Relaxed structures from a DFT study of an O vacancy holding one H in amorphous In-Ga-Zn oxide (In:Ga:Zn = 2:1:1)

They can include metastable forms and reference structures, such as a clean host or a free molecule. Learned potentials proposed many of the starting structures, and made any amorphous part.

A periodic cell (Ga18HIn36O98Zn18, charge +1), relaxed in HSE06:
171
Lattice="13.0108 0 0 0 13.0108 0 0 0 13.0108" pbc="T T T"
In 12.249 0.632 0.213
O 5.824 10.402 0.247
O 7.488 3.363 0.27
Zn 8.024 5.214 0.446
Zn 5.2 6.323 0.361
O 8.934 6.952 0.389
O 11.684 6.874 0.544
O 12.798 4.092 0.74
Zn 10.452 11.076 0.703
In 1.318 10.692 0.839
Zn 4.373 3.176 0.946
Ga 7.242 1.711 1.002
Ga 0.226 5.85 1.028
O 6.421 7.63 1.157
Zn 10.98 3.482 1.34
O 3.237 9.809 1.321
O 0.567 8.807 1.538
Zn 1 2.759 1.635
O 4.783 4.923 1.58
Zn 2.398 7.901 1.62
O 9.57 4.77 1.65
O 5.531 1.631 1.766
O 12.36 11.193 1.882
In 3.515 0.434 2.026
O 2.89 2.446 2.013
O 12.947 1.074 2.059
Zn 6.021 10.678 2.143
In 10.239 6.847 2.166
O 1.541 6.238 2.265
O 9.773 11.936 2.449
O 8.165 1.741 2.62
O 10.394 8.967 2.61
O 1.947 11.899 2.559
Zn 12.268 9.433 2.831
Ga 0.157 12.495 2.884
O 4.769 12.022 2.999
Zn 9.794 0.741 3.142
O 11.879 5.829 3.1
In 7.004 7.815 3.097
O 10.689 2.64 3.153
In 8.764 3.736 3.227
O 7.638 9.965 3.186
Ga 5.168 4.9 3.346
O 5.265 9.329 3.437
In 3.331 10.349 3.415
Ga 9.443 10.369 3.383
Zn 6.329 2.077 3.542
O 0.922 3.468 3.505
O 8.619 6.566 3.555
O 6.745 3.992 3.726
O 2.687 8.275 3.787
O 5.447 6.631 3.935
In 0.578 6.824 3.962
Ga 2.52 2.819 4.131
In 12.067 3.968 4.178
O 2.991 0.965 4.264
O 3.972 4.019 4.449
O 12.916 8.682 4.576
Ga 4.128 7.683 4.716
O 12.925 12.402 4.664
Ga 6.386 9.838 4.888
O 9.575 4.257 5.113
In 4.713 12.83 5.081
O 9.659 0.609 5.229
O 6.396 1.152 5.177
O 9.919 10.603 5.196
Ga 8.979 6.042 5.289
Zn 1.76 12.737 5.288
H 6.817 5.238 5.427
O 3.232 11.27 5.39
O 7.555 8.539 5.51
O 12.938 5.623 5.638
O 6.361 11.489 5.592
O 4.969 8.94 5.882
In 11.326 12.036 5.888
O 12.043 2.943 6.019
In 7.877 12.81 6.029
O 2.125 3.094 6.063
O 7.278 5.755 6.114
In 10.125 2.415 6.22
O 10.108 7.05 6.235
O 3.973 6.553 6.275
Ga 0.379 9.101 6.28
In 3.645 4.504 6.553
Ga 11.703 6.432 6.84
In 8.994 9.374 6.773
O 2.109 8.923 6.859
O 4.31 0.686 6.986
O 12.533 10.591 7.022
O 1.316 0.123 7.095
In 5.738 2.165 7.142
In 0.458 4.025 7.129
In 5.935 7.431 7.1
In 3.828 10.165 7.192
O 12.705 7.831 7.487
O 8.75 11.479 7.525
O 11.173 0.249 7.634
In 2.599 1.602 7.707
O 7.185 0.692 7.852
O 9.082 2.858 7.913
O 2.064 5.388 7.909
In 7.095 4.471 7.999
In 2.763 7.339 8.062
O 11.839 5.145 8.209
O 7.314 8.523 8.246
O 3.838 3.257 8.321
In 0.789 11.674 8.383
O 4.532 8.467 8.482
O 9.956 8.735 8.46
O 1.024 2.649 8.648
O 5.758 5.927 8.568
O 5.397 10.939 8.619
Ga 9.991 12.306 8.682
Zn 12.492 1.406 8.915
O 8.685 5.444 8.94
O 2.724 10.912 8.886
Zn 7.076 12.007 8.894
In 11.885 9.037 8.99
Ga 8.069 1.821 9.146
Zn 8.685 7.338 9.076
O 6.479 2.831 9.417
In 10.151 4.041 9.436
Ga 6.125 9.324 9.472
In 2.573 4.237 9.665
O 10.822 11.031 9.691
O 8.936 0.283 9.842
O 0.371 10.169 9.803
Zn 12.621 5.91 9.942
Ga 4.201 11.709 9.888
O 3.303 0.409 10.047
O 2.151 7.848 10.017
O 0.228 12.934 9.951
O 11.357 2.427 10.065
O 7.563 10.597 10.227
Zn 5.478 6.482 10.409
Ga 2.119 9.673 10.387
O 11.949 7.614 10.6
O 8.676 2.862 10.692
O 0.857 4.663 10.667
O 5.754 12.56 10.75
O 3.688 5.63 10.78
O 8.936 7.953 10.945
In 9.537 9.95 10.898
O 5.97 8.334 11.039
O 11.045 4.992 11.092
Zn 12.218 11.433 11.148
O 3.774 10.358 11.153
In 1.728 0.373 11.43
In 6.704 3.642 11.352
In 4.67 1.037 11.59
In 12.48 3.413 11.627
Ga 2.592 6.866 11.57
In 9.587 1.24 11.672
O 6.551 5.641 11.948
In 10.367 6.743 11.871
O 4.82 2.95 12.052
O 1.529 9.49 12.127
In 7.091 11.609 12.091
O 11.3 9.881 12.24
O 0.739 1.916 12.344
O 10.719 12.572 12.316
In 12.82 8.413 12.494
O 0.543 12.092 12.527
O 1.106 6.667 12.583
In 7.492 8.347 12.564
O 7.741 0.518 12.707
Ga 4.248 9.512 12.754
O 8.574 10.258 12.777
O 3.338 0.202 12.932
O 10.935 2.273 12.876
O 3.772 7.653 12.854

A periodic cell (Ga18HIn36O98Zn18, charge +1), relaxed in r2SCAN:
171
Lattice="13.0108 0 0 0 13.0108 0 0 0 13.0108" pbc="T T T"
In 12.215 0.621 0.185
O 5.806 10.423 0.245
O 7.492 3.34 0.266
Zn 5.184 6.291 0.298
O 8.838 6.868 0.422
O 11.614 6.881 0.509
Zn 8.057 5.118 0.554
Zn 10.445 11.049 0.723
O 12.738 4.099 0.756
In 1.33 10.662 0.809
Zn 4.388 3.171 0.958
Ga 7.224 1.723 1.093
O 6.267 7.715 1.099
Ga 0.136 5.852 1.187
Zn 2.361 7.792 1.33
O 3.247 9.696 1.277
Zn 10.953 3.409 1.404
O 4.741 4.934 1.545
Zn 0.953 2.747 1.575
O 0.558 8.768 1.568
O 5.489 1.638 1.813
O 9.599 4.741 1.763
O 12.348 11.167 1.801
O 12.913 1.062 2.047
O 2.852 2.456 2.011
In 3.488 0.43 2.077
Zn 5.992 10.687 2.138
O 1.649 6.215 2.248
In 10.222 6.86 2.18
O 9.777 11.936 2.445
O 1.93 11.869 2.542
O 10.374 8.996 2.55
O 8.12 1.679 2.709
Zn 12.243 9.447 2.827
Ga 0.112 12.463 2.836
O 12.041 5.955 2.954
In 6.942 7.841 3.022
O 4.75 12.004 3.012
Zn 9.806 0.721 3.173
O 10.664 2.615 3.241
O 7.608 9.998 3.18
Ga 5.176 4.932 3.315
O 0.84 3.486 3.435
In 8.768 3.74 3.397
In 3.283 10.292 3.366
Ga 9.431 10.374 3.384
O 6.717 3.971 3.544
O 8.57 6.676 3.53
O 5.238 9.322 3.463
Zn 6.302 2.087 3.656
O 5.422 6.65 3.917
In 0.75 6.983 3.927
O 2.63 8.282 3.92
Ga 2.455 2.83 4.009
In 12.029 4.124 4.19
O 2.947 0.968 4.297
O 3.958 3.996 4.378
O 12.878 8.749 4.587
O 12.914 12.252 4.605
Ga 4.163 7.747 4.723
Ga 6.428 9.857 4.89
O 9.898 4.669 4.988
In 4.67 12.795 5.085
O 9.769 0.456 5.226
O 9.948 10.544 5.182
Zn 1.714 12.607 5.215
H 8.334 2.587 5.274
Ga 8.88 6.244 5.311
O 6.184 1.291 5.393
O 3.198 11.23 5.356
O 7.58 8.539 5.512
O 6.403 11.554 5.534
O 12.931 5.709 5.589
O 1.994 3.149 5.936
O 5.027 8.972 5.919
In 11.324 12.049 5.895
In 9.983 2.566 6.011
O 11.964 2.972 6.037
In 7.925 12.861 6.004
O 10.091 7.27 6.244
O 7.395 5.798 6.315
O 3.976 6.602 6.268
Ga 0.39 9.143 6.281
In 3.515 4.593 6.361
In 9.09 9.331 6.748
Ga 11.675 6.527 6.771
O 2.112 8.957 6.894
O 1.14 0.132 6.972
O 4.136 0.395 7.115
In 0.368 4.086 7.101
In 6.031 7.371 7.051
O 12.514 10.594 7.068
In 3.851 10.177 7.202
In 2.462 1.62 7.399
In 5.548 1.832 7.497
O 12.732 7.85 7.487
O 8.798 11.497 7.527
O 11.247 0.252 7.679
O 2.063 5.366 7.84
O 7.236 0.646 7.886
O 9.103 3.046 7.905
O 3.953 3.207 7.938
In 7.411 4.705 8.074
In 2.778 7.341 8.059
O 11.833 5.235 8.18
O 7.324 8.523 8.271
In 0.814 11.706 8.381
O 4.551 8.437 8.502
O 1.125 2.697 8.619
O 5.784 5.878 8.581
O 9.953 8.855 8.569
O 5.44 10.935 8.619
Ga 10.052 12.317 8.691
Zn 12.483 1.402 8.864
O 2.753 10.953 8.877
Zn 7.189 11.905 8.874
O 6.556 2.959 9.035
In 11.927 9.078 8.988
Ga 8.173 1.865 9.062
Zn 8.717 7.453 9.132
O 8.844 5.576 9.268
In 10.29 4.086 9.409
In 2.576 4.155 9.532
Ga 6.097 9.295 9.466
O 10.893 11.083 9.731
O 9.001 0.342 9.823
O 0.417 10.204 9.821
Zn 12.656 5.977 9.937
Ga 4.229 11.731 9.881
O 0.291 13.003 9.937
O 11.439 2.474 10.044
O 2.092 7.808 10.002
O 3.398 0.438 10.139
O 7.609 10.571 10.253
Zn 5.442 6.495 10.378
Ga 2.138 9.651 10.4
O 0.912 4.729 10.63
O 11.922 7.631 10.592
O 8.569 2.851 10.668
O 3.664 5.544 10.66
O 5.821 12.546 10.734
In 9.589 9.969 10.912
O 8.923 7.99 11.016
O 11.119 4.993 11.117
O 5.911 8.36 11.072
O 3.776 10.352 11.143
Zn 12.268 11.43 11.157
In 6.696 3.658 11.325
In 1.762 0.414 11.433
Ga 2.497 6.711 11.498
In 9.5 1.24 11.728
In 12.527 3.465 11.661
In 4.754 0.92 11.766
O 6.489 5.639 11.89
In 10.298 6.69 11.864
O 4.859 2.901 12.021
O 1.51 9.444 12.128
In 7.127 11.587 12.109
O 11.327 9.908 12.246
O 10.657 12.567 12.326
O 0.761 1.947 12.397
In 12.78 8.381 12.501
O 0.558 12.109 12.506
In 7.483 8.351 12.577
O 7.652 0.547 12.735
O 1.102 6.645 12.669
O 3.739 7.568 12.722
Ga 4.306 9.422 12.696
O 8.602 10.254 12.827
O 10.902 2.287 12.865
O 3.316 0.151 13.008

A periodic cell (Ga18HIn36O98Zn18, charge +1), relaxed in HSE06:
171
Lattice="13.0108 0 0 0 13.0108 0 0 0 13.0108" pbc="T T T"
O 3.284 0.16 0.028
In 12.2 0.645 0.153
O 7.504 3.307 0.273
Zn 5.185 6.302 0.313
O 5.755 10.453 0.273
O 8.861 6.846 0.378
Zn 8.055 5.104 0.536
O 11.618 6.881 0.502
O 12.733 4.099 0.737
Zn 10.469 11.068 0.749
In 1.301 10.667 0.83
Zn 4.392 3.162 0.972
Ga 7.21 1.7 1.102
O 6.311 7.705 1.092
Ga 0.124 5.848 1.185
Zn 2.328 7.792 1.319
O 3.208 9.704 1.3
Zn 10.934 3.409 1.369
Zn 0.937 2.745 1.584
O 4.764 4.925 1.55
O 0.537 8.774 1.559
O 5.485 1.627 1.83
O 9.581 4.742 1.758
O 12.349 11.163 1.839
O 12.899 1.055 2.011
O 2.844 2.45 2.019
In 3.473 0.428 2.099
In 10.21 6.854 2.164
Zn 5.985 10.704 2.162
O 1.622 6.221 2.257
O 9.772 11.925 2.46
O 10.367 8.981 2.56
O 1.92 11.87 2.558
O 8.112 1.675 2.713
Zn 12.234 9.434 2.842
Ga 0.108 12.481 2.837
O 12.022 5.948 2.946
In 6.934 7.858 3.021
O 4.727 12.011 3.036
Zn 9.784 0.712 3.198
O 10.661 2.62 3.217
O 7.603 9.997 3.192
Ga 5.188 4.936 3.321
O 0.828 3.478 3.439
In 8.765 3.724 3.375
In 3.278 10.292 3.387
Ga 9.427 10.362 3.386
O 8.564 6.704 3.515
O 5.237 9.333 3.477
O 6.724 3.973 3.562
Zn 6.307 2.09 3.669
O 5.419 6.663 3.9
In 0.736 6.975 3.929
O 2.637 8.286 3.936
Ga 2.456 2.842 4.003
In 12.016 4.12 4.172
O 2.95 0.981 4.31
O 3.953 4.013 4.375
O 12.903 8.74 4.593
O 12.903 12.323 4.608
Ga 4.168 7.748 4.733
Ga 6.424 9.866 4.903
O 9.873 4.655 4.956
In 4.666 12.799 5.103
O 9.76 0.452 5.25
O 9.978 10.54 5.175
Zn 1.712 12.616 5.23
H 8.327 2.566 5.277
Ga 8.877 6.235 5.286
O 6.183 1.29 5.406
O 3.203 11.233 5.375
O 7.583 8.563 5.521
O 6.409 11.569 5.523
O 12.931 5.714 5.574
O 1.993 3.176 5.927
O 5.033 8.972 5.928
In 11.332 12.048 5.895
In 9.972 2.583 5.999
O 11.944 3.004 6.025
In 7.92 12.866 6.027
O 10.107 7.255 6.188
O 7.406 5.813 6.317
O 3.999 6.597 6.271
Ga 0.407 9.139 6.289
In 3.517 4.604 6.354
In 9.118 9.323 6.711
Ga 11.682 6.543 6.753
O 2.126 8.938 6.898
O 1.174 0.142 6.998
O 12.559 10.609 7.046
O 4.139 0.434 7.112
In 0.366 4.096 7.078
In 6.046 7.378 7.058
In 3.85 10.161 7.214
In 2.471 1.653 7.372
In 5.559 1.846 7.486
O 12.725 7.863 7.485
O 8.8 11.494 7.524
O 11.275 0.197 7.69
O 2.068 5.387 7.825
O 7.231 0.64 7.9
O 9.13 3.042 7.903
O 3.958 3.227 7.918
In 7.421 4.723 8.071
In 2.8 7.342 8.063
O 11.851 5.251 8.157
O 7.327 8.525 8.273
In 0.826 11.708 8.382
O 4.555 8.436 8.498
O 9.986 8.824 8.49
O 1.143 2.724 8.591
O 5.808 5.893 8.578
O 5.437 10.925 8.641
Ga 10.056 12.294 8.695
Zn 12.497 1.392 8.862
O 2.753 10.937 8.882
Zn 7.196 11.885 8.868
Ga 8.187 1.869 9.049
O 6.577 2.978 8.977
In 11.92 9.076 8.993
Zn 8.737 7.471 9.125
O 8.87 5.581 9.234
In 10.316 4.108 9.369
In 2.559 4.181 9.508
Ga 6.106 9.282 9.466
O 10.871 11.048 9.744
O 9.037 0.358 9.811
O 0.413 10.2 9.806
Zn 12.663 5.985 9.921
Ga 4.225 11.708 9.903
O 0.292 12.988 9.94
O 11.479 2.527 9.993
O 2.108 7.808 10.004
O 3.378 0.397 10.18
O 7.622 10.586 10.271
Zn 5.456 6.47 10.382
Ga 2.127 9.643 10.404
O 0.917 4.739 10.627
O 11.943 7.643 10.598
O 8.529 2.816 10.674
O 3.655 5.538 10.656
O 5.793 12.526 10.777
O 8.974 8.011 11.003
In 9.585 9.997 10.974
O 11.12 5.003 11.092
O 5.962 8.33 11.053
O 3.769 10.326 11.15
Zn 12.276 11.411 11.155
In 6.694 3.623 11.35
In 1.742 0.399 11.448
Ga 2.507 6.715 11.499
In 12.525 3.476 11.636
In 9.454 1.216 11.746
In 4.716 0.889 11.79
In 10.325 6.696 11.85
O 6.487 5.598 11.9
O 4.88 2.857 12.033
O 1.487 9.473 12.131
In 7.095 11.558 12.125
O 11.327 9.913 12.272
O 10.641 12.571 12.341
O 0.736 1.945 12.359
In 12.782 8.384 12.508
O 0.536 12.113 12.524
In 7.504 8.313 12.553
O 1.121 6.662 12.682
O 3.745 7.584 12.726
Ga 4.266 9.448 12.735
O 7.649 0.505 12.767
O 10.881 2.289 12.822
O 8.56 10.225 12.842
